Relaxed point defects in BaS (P63/mmc)

Each is one defect in a periodic cell, named by the atoms that it adds and removes. Nearby atoms may have rearranged, and its site needn't be the most stable one. Unless it was free, the lattice is the bulk crystal's, which may come from another functional.

S in place of one Ba atom (Ba47S49, charge -2), loosely relaxed in r2SCAN:
96
Lattice="9.0361 0 0 4.518 7.8255 0 0 0 44.9412" pbc="T T T"
Ba 4.507 0.067 0.023
Ba 9.022 0.066 0.005
Ba 6.76 3.975 0.021
Ba 11.285 3.978 0.022
S 9.033 2.674 1.748
S 6.76 6.604 1.747
S 4.512 2.686 1.773
S 11.305 6.604 1.751
Ba 9.013 5.287 3.748
Ba 2.228 1.368 3.772
Ba 6.763 1.375 3.771
Ba 4.499 5.289 3.779
S 4.509 0.044 5.453
S 9.021 0.078 5.52
S 6.802 4.012 5.462
S 11.248 4.009 5.457
Ba 4.5 2.674 7.388
Ba 8.988 2.606 7.598
Ba 6.702 6.61 7.595
Ba 11.288 6.6 7.564
S 6.624 1.419 9.192
S 2.364 1.464 9.177
S 4.496 5.16 9.172
S 9.002 5.266 9.256
Ba 11.323 3.991 11.134
Ba 4.471 0.023 11.182
Ba 6.668 3.909 11.228
S 1.052 0.137 12.659
S 9.032 5.126 13.142
S 6.515 1.298 13.223
S 2.545 1.521 13.196
S 4.43 4.891 13.252
Ba 9.009 2.389 14.741
Ba 11.34 6.457 14.813
Ba 6.793 6.405 14.907
Ba 4.584 2.566 15.177
S 4.522 7.729 16.926
S 2.224 3.843 16.98
S 6.825 3.826 16.985
S 9.039 7.707 16.985
Ba 2.23 1.207 18.668
Ba 6.785 1.188 18.684
Ba 4.5 5.124 18.677
Ba 9.038 5.118 18.688
S 4.513 2.529 20.668
S 9.03 2.523 20.688
S 6.759 6.449 20.682
S 11.302 6.443 20.688
Ba 2.242 3.826 22.423
Ba 6.756 3.832 22.421
Ba 4.502 7.743 22.435
Ba 9.015 7.741 22.416
S 2.25 1.246 24.385
S 6.762 1.246 24.383
S 4.504 5.156 24.387
S 9.026 5.159 24.38
Ba 4.499 2.55 26.164
Ba 9.014 2.553 26.161
Ba 6.758 6.463 26.161
Ba 11.272 6.465 26.164
S 2.246 3.878 28.085
S 6.765 3.878 28.084
S 4.506 7.791 28.082
S 9.022 7.79 28.086
Ba 2.242 1.276 29.899
Ba 6.762 1.277 29.899
Ba 4.503 5.191 29.899
Ba 9.02 5.19 29.9
S 4.505 2.595 31.779
S 9.024 2.595 31.78
S 6.765 6.508 31.781
S 11.283 6.508 31.779
Ba 4.502 0.001 33.686
Ba 9.018 0.001 33.685
Ba 6.76 3.913 33.685
Ba 11.278 3.914 33.687
S 4.51 2.635 35.586
S 9.027 2.635 35.586
S 6.768 6.548 35.586
S 11.287 6.549 35.586
Ba 2.249 1.341 37.474
Ba 6.768 1.339 37.475
Ba 4.508 5.252 37.474
Ba 9.028 5.252 37.473
S 4.513 0.047 39.283
S 9.033 0.047 39.286
S 6.773 3.962 39.282
S 11.291 3.961 39.285
Ba 4.51 2.661 41.212
Ba 9.024 2.662 41.214
Ba 6.769 6.572 41.215
Ba 11.282 6.573 41.215
S 2.26 1.372 42.986
S 6.772 1.371 42.986
S 4.516 5.279 42.986
S 9.033 5.281 42.995

S in place of one Ba atom (Ba47S49, charge +1, atomic moments summing to 0.6 μB), relaxed in r2SCAN:
96
Lattice="9.0361 0 0 4.518 7.8255 0 0 0 44.9412" pbc="T T T"
S 4.52 2.615 1.885
S 9.049 2.602 1.866
S 6.782 6.517 1.873
S 11.311 6.516 1.871
Ba 2.267 1.291 3.708
Ba 6.796 1.304 3.715
Ba 4.539 5.234 3.71
Ba 9.052 5.221 3.705
S 9.02 0.03 5.632
S 2.266 3.909 5.61
S 6.818 3.906 5.612
S 9.072 7.805 5.596
Ba 4.512 2.627 7.367
Ba 9.107 2.634 7.471
Ba 11.327 6.476 7.465
Ba 6.75 6.56 7.484
S 4.529 5.107 9.2
S 2.375 1.415 9.252
S 9.024 5.254 9.291
S 6.755 1.362 9.556
S 7.55 0.362 11.229
Ba 11.339 4.004 11.231
Ba 6.721 4.198 11.231
Ba 8.845 7.798 11.23
S 6.76 1.36 12.903
S 2.379 1.415 13.211
S 9.026 5.255 13.171
S 4.532 5.107 13.262
Ba 9.111 2.635 14.991
Ba 11.331 6.475 14.997
Ba 6.753 6.558 14.979
Ba 4.517 2.627 15.095
S 9.025 0.029 16.83
S 2.271 3.908 16.852
S 6.822 3.905 16.851
S 9.076 7.805 16.865
Ba 6.8 1.303 18.747
Ba 2.272 1.29 18.754
Ba 4.543 5.233 18.752
Ba 9.057 5.22 18.756
S 4.524 2.614 20.577
S 9.054 2.601 20.597
S 6.786 6.516 20.589
S 11.316 6.515 20.59
Ba 4.531 0 22.473
Ba 2.271 3.909 22.475
Ba 6.786 3.905 22.474
Ba 4.528 7.824 22.484
S 2.268 1.297 24.324
S 6.781 1.298 24.326
S 4.526 5.211 24.327
S 9.04 5.214 24.324
Ba 4.52 2.603 26.2
Ba 9.04 2.601 26.198
Ba 6.78 6.515 26.2
Ba 11.299 6.514 26.199
S 2.258 3.905 28.058
S 6.777 3.904 28.057
S 4.517 7.818 28.059
S 9.036 7.817 28.058
Ba 2.256 1.295 29.921
Ba 6.774 1.295 29.923
Ba 4.515 5.208 29.922
Ba 9.033 5.208 29.922
S 4.51 2.597 31.788
S 9.029 2.597 31.789
S 6.77 6.51 31.788
S 11.288 6.509 31.789
Ba 6.764 3.897 33.702
Ba 11.283 3.896 33.702
Ba 9.023 7.811 33.702
Ba 13.542 7.81 33.702
S 4.509 2.598 35.616
S 9.028 2.597 35.615
S 6.769 6.51 35.616
S 11.287 6.51 35.615
Ba 2.254 1.296 37.483
Ba 6.772 1.296 37.482
Ba 4.513 5.209 37.482
Ba 9.031 5.209 37.482
S 2.255 3.905 39.346
S 6.774 3.905 39.347
S 4.514 7.819 39.345
S 9.033 7.818 39.345
Ba 4.516 2.604 41.204
Ba 9.036 2.603 41.206
Ba 6.776 6.516 41.204
Ba 11.295 6.515 41.205
S 2.263 1.298 43.079
S 6.777 1.299 43.078
S 4.522 5.212 43.077
S 9.036 5.215 43.08
Ba 0.006 0 44.92
Ba 4.527 0.002 44.93
Ba 2.267 3.91 44.928
Ba 6.782 3.906 44.929

S in place of one Ba atom (Ba47S49, charge -1, atomic moments summing to 0.6 μB), loosely relaxed in r2SCAN:
96
Lattice="9.0361 0 0 4.518 7.8255 0 0 0 44.9412" pbc="T T T"
Ba 4.5 0.04 0.014
Ba 9.015 0.039 -0.001
Ba 6.755 3.952 0.011
Ba 11.277 3.954 0.014
S 9.023 2.642 1.784
S 4.505 2.654 1.81
S 6.752 6.575 1.783
S 11.294 6.577 1.787
Ba 2.23 1.339 3.74
Ba 6.761 1.345 3.746
Ba 4.5 5.259 3.746
Ba 9.013 5.257 3.727
S 4.504 0.006 5.495
S 9.026 0.043 5.545
S 6.8 3.979 5.497
S 11.247 3.975 5.492
Ba 4.503 2.647 7.368
Ba 9.022 2.583 7.534
Ba 6.715 6.581 7.536
Ba 11.315 6.571 7.493
S 2.379 1.411 9.237
S 6.655 1.395 9.198
S 4.511 5.131 9.215
S 9.028 5.241 9.266
Ba 4.574 0.007 11.078
Ba 6.736 3.897 11.14
Ba 11.325 3.98 11.072
S 0.681 0.276 12.761
S 6.579 1.346 13.211
S 2.408 1.363 13.155
S 4.494 4.996 13.231
S 9.035 5.179 13.158
Ba 8.983 2.531 14.918
Ba 11.324 6.507 14.875
Ba 6.761 6.431 14.96
Ba 4.55 2.58 15.136
S 6.793 3.862 16.937
S 11.27 3.878 16.91
S 4.528 7.777 16.927
S 9.041 7.754 16.92
Ba 2.247 1.245 18.709
Ba 6.788 1.225 18.724
Ba 4.501 5.176 18.721
Ba 9.045 5.164 18.718
S 4.524 2.559 20.626
S 9.038 2.557 20.636
S 6.777 6.469 20.632
S 11.299 6.468 20.642
Ba 2.257 3.856 22.444
Ba 6.775 3.86 22.442
Ba 4.518 7.773 22.444
Ba 9.03 7.772 22.441
S 2.258 1.258 24.342
S 6.776 1.257 24.34
S 4.516 5.173 24.341
S 9.036 5.172 24.344
Ba 4.514 2.566 26.174
Ba 9.03 2.565 26.175
Ba 6.771 6.478 26.176
Ba 11.29 6.479 26.176
S 2.253 3.88 28.055
S 6.773 3.88 28.055
S 4.513 7.792 28.056
S 9.032 7.791 28.056
Ba 2.253 1.28 29.911
Ba 6.771 1.281 29.912
Ba 4.513 5.191 29.912
Ba 9.029 5.191 29.915
S 4.509 2.589 31.769
S 9.029 2.588 31.768
S 6.768 6.504 31.768
S 11.288 6.503 31.767
Ba 6.764 3.908 33.694
Ba 11.28 3.908 33.696
Ba 9.022 7.818 33.695
Ba 13.54 7.819 33.696
S 4.51 2.625 35.59
S 9.026 2.624 35.59
S 6.767 6.538 35.59
S 11.287 6.539 35.59
Ba 2.247 1.327 37.477
Ba 6.765 1.326 37.478
Ba 4.505 5.24 37.477
Ba 9.025 5.241 37.475
S 4.507 0.031 39.304
S 9.026 0.032 39.306
S 6.769 3.946 39.302
S 11.283 3.946 39.304
Ba 4.502 2.643 41.213
Ba 9.019 2.644 41.216
Ba 6.761 6.555 41.216
Ba 11.277 6.556 41.215
S 2.251 1.349 43.02
S 6.761 1.349 43.019
S 4.505 5.255 43.019
S 9.024 5.259 43.027

Ba in place of one S atom (Ba49S47, charge +2, atomic moments summing to 0.6 μB), relaxed in r2SCAN:
96
Lattice="9.0361 0 0 4.518 7.8255 0 0 0 44.9412" pbc="T T T"
Ba 0.059 0.029 0.115
Ba 4.585 0.034 0.128
Ba 2.326 3.947 0.126
Ba 6.835 3.943 0.115
S 4.582 2.642 1.895
S 9.092 2.639 1.884
S 6.833 6.552 1.886
S 11.358 6.555 1.895
Ba 2.293 1.32 3.805
Ba 6.814 1.32 3.81
Ba 4.554 5.233 3.808
Ba 9.071 5.231 3.805
S 0.029 0.012 5.613
S 4.544 0.012 5.609
S 2.286 3.924 5.609
S 6.805 3.926 5.613
Ba 4.524 2.608 7.488
Ba 9.044 2.609 7.49
Ba 6.785 6.521 7.49
Ba 11.302 6.519 7.488
S 2.257 1.298 9.328
S 6.773 1.298 9.326
S 4.515 5.211 9.326
S 9.033 5.212 9.328
Ba 6.759 3.898 11.217
Ba 11.277 3.899 11.217
Ba 9.018 7.812 11.219
Ba 13.536 7.812 11.217
S 2.211 1.272 13.147
S 6.731 1.272 13.147
S 4.47 5.183 13.144
S 8.989 5.182 13.147
Ba 4.454 2.565 14.945
Ba 8.971 2.563 14.948
Ba 6.71 6.475 14.945
Ba 11.232 6.476 14.945
S 6.7 3.866 16.864
S 11.224 3.865 16.864
S 8.961 7.775 16.854
S 13.48 7.774 16.864
Ba 2.173 1.24 18.624
Ba 6.682 1.24 18.621
Ba 4.429 5.157 18.634
Ba 8.945 5.16 18.624
S 4.422 2.54 20.585
S 8.937 2.543 20.566
S 6.687 6.463 20.596
S 11.192 6.464 20.586
Ba 6.67 3.827 22.309
Ba 11.172 3.833 22.309
Ba 8.928 7.754 22.332
Ba 13.434 7.761 22.31
S 6.661 1.232 24.33
S 2.127 1.253 24.333
S 4.391 5.135 24.267
S 8.927 5.124 24.326
Ba 6.61 6.417 25.945
Ba 4.398 2.556 26.01
Ba 11.197 6.421 26.012
Ba 8.877 2.513 26.079
S 9.009 7.79 27.841
S 6.592 3.826 28.032
S 13.386 7.709 28.019
S 11.016 3.763 28.37
Ba 2.28 0.902 29.532
Ba 8.678 5.426 29.576
Ba 6.605 1.198 29.846
Ba 4.424 5.17 29.903
Ba 10.309 3.319 31.508
S 4.245 2.551 31.817
S 11.102 6.303 31.813
S 6.681 6.527 31.771
Ba 6.76 4.008 33.772
Ba 4.555 7.764 33.787
Ba 9.018 7.813 33.788
Ba 2.738 4.191 34.349
S 9.279 2.739 35.196
S 6.812 6.552 35.638
S 4.784 2.624 35.782
S 11.429 6.745 35.781
Ba 2.381 1.329 37.611
Ba 9.116 5.31 37.613
Ba 6.923 1.389 37.696
Ba 4.681 5.308 37.757
S 4.637 0.071 39.341
S 2.342 3.965 39.308
S 0.156 0.096 39.414
S 6.938 4.002 39.414
Ba 4.598 2.654 41.353
Ba 9.141 2.665 41.379
Ba 6.885 6.58 41.389
Ba 11.377 6.564 41.352
S 2.362 1.362 43.12
S 6.859 1.352 43.09
S 4.603 5.266 43.085
S 9.139 5.275 43.119

Ba in place of one S atom (Ba49S47, charge +4), relaxed in r2SCAN:
96
Lattice="9.0361 0 0 4.518 7.8255 0 0 0 44.9412" pbc="T T T"
Ba 0.051 0.016 0.29
Ba 4.567 0.01 0.275
Ba 2.301 3.918 0.288
Ba 6.832 3.921 0.289
S 4.565 2.621 1.967
S 9.083 2.622 1.985
S 6.829 6.537 1.972
S 11.34 6.536 1.967
Ba 2.272 1.296 3.927
Ba 6.782 1.295 3.925
Ba 4.527 5.21 3.919
Ba 9.046 5.213 3.927
S 2.261 3.907 5.678
S 6.777 3.906 5.676
S 4.518 7.818 5.676
S 9.038 7.819 5.683
Ba 4.493 2.591 7.552
Ba 9.012 2.589 7.551
Ba 6.75 6.501 7.552
Ba 11.272 6.5 7.553
S 2.221 1.28 9.373
S 6.739 1.281 9.373
S 4.481 5.193 9.374
S 8.998 5.194 9.373
Ba 6.722 3.886 11.225
Ba 11.241 3.886 11.223
Ba 8.983 7.799 11.225
Ba 13.499 7.798 11.224
S 2.171 1.264 13.179
S 6.691 1.263 13.181
S 4.429 5.175 13.179
S 8.95 5.174 13.18
Ba 4.411 2.554 14.909
Ba 8.929 2.554 14.91
Ba 6.67 6.467 14.906
Ba 11.189 6.467 14.91
S 6.662 3.863 16.885
S 11.185 3.862 16.899
S 8.921 7.772 16.882
S 13.445 7.771 16.888
Ba 2.134 1.234 18.548
Ba 6.645 1.239 18.548
Ba 8.901 5.157 18.543
Ba 4.397 5.156 18.556
S 4.419 2.543 20.628
S 8.894 2.539 20.583
S 6.656 6.465 20.618
S 11.167 6.485 20.615
Ba 11.141 3.838 22.13
Ba 6.663 3.849 22.239
Ba 8.884 7.746 22.228
Ba 13.423 7.766 22.23
S 2.103 1.199 24.274
S 4.429 5.175 24.276
S 8.889 5.168 24.292
S 6.736 1.303 24.583
Ba 4.145 2.634 25.795
Ba 11.16 6.216 25.835
Ba 9.237 2.734 26.051
Ba 6.642 6.441 26.105
Ba 6.638 1.271 27.542
S 2.394 3.981 28.138
S 8.771 7.68 28.108
S 0.156 0.172 28.35
S 7.038 4.003 28.387
Ba 4.685 5.311 29.966
Ba 2.502 1.409 30.088
Ba 9.272 5.394 30.092
Ba 7.329 1.618 30.781
S 4.753 2.745 31.934
S 6.932 6.603 31.933
S 11.56 6.65 31.952
S 9.347 2.773 32.666
Ba 2.725 4.168 33.893
Ba 4.715 0.094 33.968
Ba 6.835 4.179 33.956
Ba 4.795 7.726 33.974
S 4.746 2.696 35.787
S 7.028 6.639 35.82
S 11.501 6.652 35.791
Ba 4.69 5.295 37.83
Ba 2.543 1.331 37.92
Ba 6.805 1.301 37.924
Ba 9.221 5.404 37.922
S 0.171 0.125 39.4
S 2.411 3.976 39.43
S 6.983 3.971 39.407
S 4.658 0.056 39.588
Ba 9.14 2.646 41.533
Ba 4.619 2.662 41.59
Ba 6.854 6.543 41.575
Ba 11.413 6.547 41.589
S 2.359 1.342 43.185
S 6.888 1.349 43.188
S 4.617 5.255 43.222
S 9.136 5.258 43.183

Ba in place of one S atom (Ba49S47, charge -2), loosely relaxed in r2SCAN:
96
Lattice="9.0361 0 0 4.518 7.8255 0 0 0 44.9412" pbc="T T T"
S 4.518 2.609 1.845
S 9.035 2.608 1.838
S 6.773 6.519 1.842
S 11.296 6.52 1.844
Ba 2.258 1.301 3.714
Ba 6.778 1.301 3.714
Ba 4.517 5.214 3.716
Ba 9.036 5.214 3.714
S 0 -0.001 5.58
S 2.256 3.91 5.579
S 6.778 3.91 5.58
S 9.035 7.824 5.576
Ba 4.517 2.604 7.453
Ba 9.035 2.605 7.456
Ba 6.777 6.519 7.453
Ba 11.293 6.518 7.453
S 2.26 1.299 9.317
S 6.776 1.299 9.317
S 4.517 5.212 9.314
S 9.036 5.213 9.317
Ba 2.265 3.911 11.239
Ba 6.781 3.911 11.239
Ba 4.523 7.822 11.239
Ba 9.042 7.823 11.24
S 2.259 1.303 13.163
S 6.775 1.303 13.162
S 4.517 5.216 13.164
S 9.035 5.216 13.162
Ba 4.518 2.606 15.028
Ba 9.036 2.607 15.024
Ba 6.778 6.519 15.026
Ba 11.294 6.52 15.027
S 0 0 16.888
S 4.517 0 16.891
S 6.778 3.912 16.889
S 11.292 3.911 16.889
Ba 2.262 1.303 18.769
Ba 6.78 1.304 18.767
Ba 4.52 5.216 18.769
Ba 9.038 5.217 18.768
S 4.519 2.605 20.607
S 9.037 2.608 20.61
S 6.775 6.518 20.611
S 11.294 6.522 20.607
Ba 0.004 0.003 22.509
Ba 4.521 -0.001 22.52
Ba 2.261 3.912 22.51
Ba 6.785 3.911 22.511
S 2.259 1.303 24.331
S 6.775 1.299 24.333
S 4.521 5.215 24.33
S 9.038 5.213 24.328
Ba 4.53 2.618 26.24
Ba 6.772 6.513 26.245
Ba 11.314 6.519 26.24
Ba 9.037 2.607 26.274
S 2.257 3.907 28.041
S 0.007 0.003 28.054
S 6.785 3.91 28.053
S 9.04 7.816 28.098
Ba 2.344 1.281 29.915
Ba 6.701 1.256 29.934
Ba 9.061 5.284 29.921
Ba 4.516 5.209 29.958
S 4.528 2.625 31.792
S 6.777 6.517 31.769
S 11.314 6.51 31.791
Ba 9.025 2.58 31.933
Ba 4.527 0.001 33.621
Ba 2.397 3.984 33.733
Ba 6.639 3.994 33.74
Ba 4.517 7.66 33.747
S 9.031 2.605 35.397
S 4.518 2.631 35.691
S 6.741 6.497 35.682
S 11.319 6.504 35.689
Ba 2.239 1.312 37.39
Ba 6.803 1.315 37.391
Ba 9.036 5.193 37.393
Ba 4.513 5.21 37.527
S 9.034 7.823 39.293
S 9.035 0.02 39.359
S 6.798 3.898 39.358
S 11.264 3.893 39.353
Ba 4.517 2.592 41.166
Ba 9.034 2.603 41.195
Ba 6.791 6.528 41.167
Ba 11.283 6.525 41.166
S 4.516 5.215 43.041
S 2.264 1.3 43.065
S 6.766 1.298 43.062
S 9.035 5.222 43.065
Ba 2.262 3.912 44.913
Ba 6.775 3.911 44.913
Ba 4.518 7.821 44.913
Ba 9.035 7.822 44.92

Ba in place of one S atom (Ba49S47, charge +3, atomic moments summing to 0.2 μB), relaxed in r2SCAN:
96
Lattice="9.0361 0 0 4.518 7.8255 0 0 0 44.9412" pbc="T T T"
Ba 0.056 0.018 0.241
Ba 4.574 0.016 0.236
Ba 2.311 3.927 0.24
Ba 6.834 3.928 0.241
S 4.566 2.624 1.979
S 9.084 2.625 1.986
S 6.828 6.538 1.981
S 11.343 6.537 1.98
Ba 2.277 1.302 3.891
Ba 6.791 1.302 3.891
Ba 4.534 5.216 3.887
Ba 9.052 5.217 3.891
S 2.264 3.908 5.683
S 6.781 3.908 5.683
S 4.522 7.82 5.683
S 9.041 7.82 5.687
Ba 4.502 2.594 7.535
Ba 9.02 2.593 7.533
Ba 6.76 6.505 7.535
Ba 11.28 6.505 7.535
S 2.228 1.281 9.381
S 6.745 1.281 9.382
S 4.487 5.194 9.381
S 9.004 5.195 9.381
Ba 6.731 3.888 11.227
Ba 11.249 3.888 11.226
Ba 8.991 7.801 11.228
Ba 13.508 7.8 11.226
S 2.183 1.268 13.187
S 6.703 1.267 13.19
S 4.441 5.178 13.186
S 8.962 5.177 13.187
Ba 4.423 2.559 14.928
Ba 8.943 2.558 14.93
Ba 6.682 6.47 14.923
Ba 11.202 6.47 14.929
S 6.676 3.869 16.888
S 11.198 3.866 16.905
S 8.933 7.775 16.883
S 13.459 7.774 16.889
Ba 2.147 1.236 18.582
Ba 6.66 1.242 18.579
Ba 4.412 5.161 18.589
Ba 8.914 5.162 18.58
S 4.429 2.544 20.615
S 8.904 2.543 20.581
S 6.671 6.471 20.624
S 11.181 6.49 20.608
Ba 11.156 3.841 22.17
Ba 6.669 3.849 22.281
Ba 8.903 7.754 22.273
Ba 13.434 7.769 22.276
S 2.122 1.224 24.265
S 4.42 5.169 24.257
S 8.907 5.162 24.278
S 6.735 1.298 24.556
Ba 4.153 2.648 25.858
Ba 11.164 6.207 25.884
Ba 9.248 2.737 26.09
Ba 6.635 6.438 26.137
Ba 6.654 1.263 27.534
S 2.378 3.977 28.121
S 8.779 7.68 28.065
S 0.153 0.112 28.289
S 6.97 4.019 28.311
Ba 2.471 1.4 30.135
Ba 4.668 5.302 30.07
Ba 9.238 5.36 30.137
Ba 7.223 1.558 30.766
S 6.926 6.602 31.949
S 4.722 2.72 31.972
S 11.513 6.638 31.985
S 9.389 2.806 32.282
Ba 0.261 0.011 34.028
Ba 4.692 0.086 34.01
Ba 2.623 4.112 33.981
Ba 6.92 4.118 34.017
S 4.748 2.695 35.808
S 6.986 6.626 35.833
S 11.497 6.659 35.811
Ba 4.673 5.288 37.815
Ba 6.862 1.336 37.869
Ba 2.469 1.352 37.855
Ba 9.198 5.342 37.853
S 0.162 0.097 39.475
S 4.66 0.065 39.53
S 2.399 3.978 39.483
S 6.953 3.983 39.477
Ba 9.139 2.649 41.507
Ba 4.619 2.657 41.524
Ba 6.867 6.554 41.52
Ba 11.404 6.556 41.524
S 2.361 1.344 43.21
S 6.877 1.346 43.211
S 4.615 5.258 43.22
S 9.135 5.263 43.209

Ba in place of one S atom (Ba49S47, charge +1, atomic moments summing to 0.9 μB), relaxed in r2SCAN:
96
Lattice="9.0361 0 0 4.518 7.8255 0 0 0 44.9412" pbc="T T T"
Ba 0.058 0.032 0.092
Ba 4.582 0.035 0.103
Ba 2.323 3.945 0.102
Ba 6.835 3.943 0.092
S 4.577 2.64 1.913
S 9.089 2.638 1.903
S 6.83 6.55 1.903
S 11.354 6.553 1.912
Ba 2.296 1.323 3.786
Ba 6.819 1.325 3.79
Ba 4.56 5.238 3.79
Ba 9.074 5.235 3.786
S 0.032 0.015 5.619
S 4.548 0.014 5.615
S 2.289 3.928 5.616
S 6.808 3.928 5.62
Ba 4.531 2.611 7.479
Ba 9.051 2.612 7.479
Ba 6.792 6.527 7.48
Ba 11.308 6.526 7.479
S 2.264 1.304 9.327
S 6.782 1.304 9.326
S 4.523 5.215 9.326
S 9.041 5.215 9.326
Ba 6.766 3.903 11.224
Ba 11.282 3.903 11.223
Ba 9.024 7.816 11.222
Ba 13.543 7.817 11.223
S 2.218 1.276 13.143
S 6.736 1.275 13.143
S 4.476 5.189 13.139
S 8.995 5.188 13.142
Ba 4.46 2.573 14.964
Ba 8.978 2.571 14.968
Ba 6.717 6.48 14.964
Ba 11.239 6.48 14.965
S 6.705 3.871 16.847
S 11.229 3.87 16.85
S 8.965 7.78 16.839
S 13.486 7.778 16.846
Ba 6.69 1.248 18.647
Ba 2.178 1.248 18.651
Ba 4.437 5.165 18.662
Ba 8.952 5.167 18.651
S 8.94 2.548 20.541
S 4.429 2.543 20.558
S 6.692 6.468 20.569
S 11.198 6.47 20.557
Ba 6.68 3.835 22.345
Ba 11.179 3.841 22.338
Ba 13.443 7.77 22.344
Ba 8.937 7.762 22.367
S 4.4 5.144 24.234
S 6.672 1.24 24.302
S 2.135 1.257 24.285
S 8.936 5.128 24.285
Ba 4.396 2.574 26.048
Ba 6.63 6.432 25.984
Ba 11.21 6.422 26.048
Ba 8.901 2.527 26.128
S 9.014 7.805 27.821
S 6.602 3.861 27.969
S 13.422 7.698 27.967
S 11.108 3.801 28.216
Ba 2.279 0.913 29.581
Ba 8.712 5.422 29.588
Ba 6.667 1.238 29.855
Ba 4.451 5.178 29.879
Ba 10.455 3.419 31.356
S 4.388 2.565 31.781
S 11.193 6.425 31.783
S 6.675 6.463 31.767
Ba 8.991 7.796 33.711
Ba 6.75 3.967 33.795
Ba 4.548 7.774 33.794
Ba 2.531 4.067 34.319
S 9.122 2.663 35.567
S 6.812 6.545 35.661
S 4.687 2.61 35.784
S 11.38 6.665 35.782
Ba 2.339 1.316 37.612
Ba 6.892 1.368 37.643
Ba 9.085 5.281 37.612
Ba 4.64 5.284 37.694
S 0.111 0.058 39.447
S 4.601 0.051 39.405
S 2.328 3.955 39.371
S 6.883 3.979 39.447
Ba 4.589 2.65 41.329
Ba 9.12 2.654 41.346
Ba 11.367 6.56 41.328
Ba 6.863 6.568 41.361
S 6.846 1.344 43.125
S 2.342 1.352 43.144
S 4.587 5.257 43.127
S 9.12 5.263 43.145

Ba in place of one S atom (Ba49S47, charge -1, atomic moments summing to 0.4 μB), relaxed in r2SCAN:
96
Lattice="9.0361 0 0 4.518 7.8255 0 0 0 44.9412" pbc="T T T"
S 4.517 2.608 1.862
S 9.034 2.606 1.856
S 6.772 6.516 1.86
S 11.296 6.517 1.861
Ba 2.257 1.302 3.707
Ba 6.779 1.302 3.707
Ba 4.518 5.215 3.711
Ba 9.036 5.214 3.707
S 2.257 3.909 5.584
S 6.777 3.909 5.584
S 4.517 7.823 5.585
S 9.035 7.823 5.58
Ba 4.517 2.603 7.447
Ba 9.035 2.605 7.448
Ba 6.778 6.519 7.446
Ba 11.293 6.519 7.447
S 2.26 1.302 9.309
S 6.778 1.302 9.31
S 4.519 5.214 9.308
S 9.037 5.214 9.309
Ba 0.005 0.002 11.242
Ba 4.523 0.001 11.241
Ba 2.263 3.914 11.242
Ba 6.783 3.914 11.242
S 2.259 1.301 13.149
S 6.775 1.301 13.148
S 4.517 5.214 13.148
S 9.035 5.215 13.149
Ba 4.518 2.607 15.035
Ba 9.036 2.607 15.035
Ba 6.777 6.519 15.035
Ba 11.295 6.519 15.035
S 2.257 3.91 16.876
S 6.775 3.91 16.876
S 4.517 7.822 16.876
S 9.034 7.822 16.879
Ba 2.261 1.306 18.777
Ba 6.781 1.306 18.776
Ba 4.521 5.216 18.778
Ba 9.039 5.215 18.776
S 4.518 2.604 20.604
S 9.035 2.606 20.606
S 6.776 6.517 20.604
S 11.294 6.519 20.603
Ba 0.005 0.004 22.515
Ba 4.521 0 22.519
Ba 2.262 3.912 22.516
Ba 6.785 3.912 22.517
S 2.262 1.301 24.333
S 6.77 1.295 24.332
S 4.52 5.215 24.327
S 9.039 5.216 24.33
Ba 4.531 2.63 26.239
Ba 6.771 6.511 26.24
Ba 11.322 6.514 26.24
Ba 9.031 2.605 26.263
S 0.01 0.002 28.053
S 4.533 0.001 28.076
S 6.786 3.913 28.052
S 11.272 3.894 28.059
Ba 2.364 1.259 29.906
Ba 6.709 1.262 29.927
Ba 9.049 5.314 29.914
Ba 4.515 5.209 29.959
S 4.536 2.624 31.794
S 6.768 6.519 31.764
S 11.321 6.522 31.791
Ba 9.06 2.599 31.923
Ba 9.042 7.824 33.621
Ba 2.409 3.997 33.744
Ba 6.626 4.016 33.756
Ba 4.53 7.634 33.763
S 9.016 2.593 35.357
S 4.516 2.625 35.697
S 6.74 6.497 35.695
S 11.315 6.505 35.698
Ba 2.234 1.315 37.398
Ba 6.799 1.315 37.399
Ba 9.035 5.188 37.397
Ba 4.511 5.207 37.539
S 9.03 7.819 39.293
S 9.032 0.018 39.363
S 6.797 3.895 39.363
S 11.257 3.889 39.359
Ba 4.516 2.592 41.158
Ba 9.032 2.602 41.194
Ba 6.791 6.528 41.16
Ba 11.281 6.527 41.159
S 2.264 1.296 43.079
S 6.762 1.294 43.078
S 4.514 5.213 43.057
S 9.033 5.221 43.079
Ba 2.262 3.912 44.905
Ba 6.776 3.911 44.904
Ba 4.517 7.823 44.904
Ba 9.036 7.823 44.916
